Relaxed crystal structures

DyNbO4 (I41/amd), relaxed in r2SCAN:
{"group": "I4_1/amd", "origin": 2, "cell": {"a": 7.244, "c": 6.64}, "sites": [["Dy", "4a", 0, 0.75, 0.125], ["Nb", "4b", 0, 0.25, 0.375], ["O", "16h", 0, 0.0586, 0.1923]]}

DyNbO4 (I41/a), relaxed in PBE0:
{"group": "I4_1/a", "origin": 2, "cell": {"a": 5.186, "c": 10.975}, "sites": [["Dy", "4a", 0, 0.25, 0.125], ["Nb", "4b", 0, 0.25, 0.625], ["O", "16f", 0.1756, 0.0001, 0.2861]]}
